Relaxed crystal structures

CsPt2O3 (R-3m), relaxed in r2SCAN+rVV10:
{"group": "R-3m", "cell": {"a": 6.266, "c": 19.167}, "sites": [["Cs", "6c", 0, 0, 0.1798], ["Pt", "3a", 0, 0, 0], ["Pt", "9e", 0.5, 0, 0], ["O", "18h", 0.1675, 0.8325, 0.0497]]}

TlPt2O3 (R-3m), relaxed in r2SCAN+rVV10:
{"group": "R-3m", "cell": {"a": 6.257, "c": 17.307}, "sites": [["Tl", "6c", 0, 0, 0.1916], ["Pt", "3a", 0, 0, 0], ["Pt", "9e", 0.5, 0, 0], ["O", "18h", 0.1677, 0.8323, 0.0545]]}

CsPt2O3 (P-3m1), relaxed in r2SCAN+rVV10:
{"group": "P-3m1", "cell": {"a": 6.3, "c": 6.265}, "sites": [["Cs", "2d", "1/3", "2/3", 0.523], ["Pt", "1a", 0, 0, 0], ["Pt", "3e", 0.5, 0, 0], ["O", "6i", 0.1671, 0.8329, 0.1487]]}

HgPt2Se3 (R-3m), relaxed in r2SCAN+rVV10:
{"group": "R-3m", "cell": {"a": 7.336, "c": 18.841}, "sites": [["Hg", "6c", 0, 0, 0.4301], ["Pt", "3a", 0, 0, 0], ["Pt", "9e", 0.5, 0, 0], ["Se", "18h", 0.8314, 0.1686, 0.0689]]}

BaPt2O3 (Cmmm), relaxed in r2SCAN+rVV10:
{"group": "Cmmm", "cell": {"a": 12.68, "b": 4.02, "c": 3.819}, "sites": [["Ba", "2c", 0.5, 0, 0.5], ["Pt", "4g", 0.1601, 0, 0], ["O", "2a", 0, 0, 0], ["O", "4g", 0.3188, 0, 0]]}
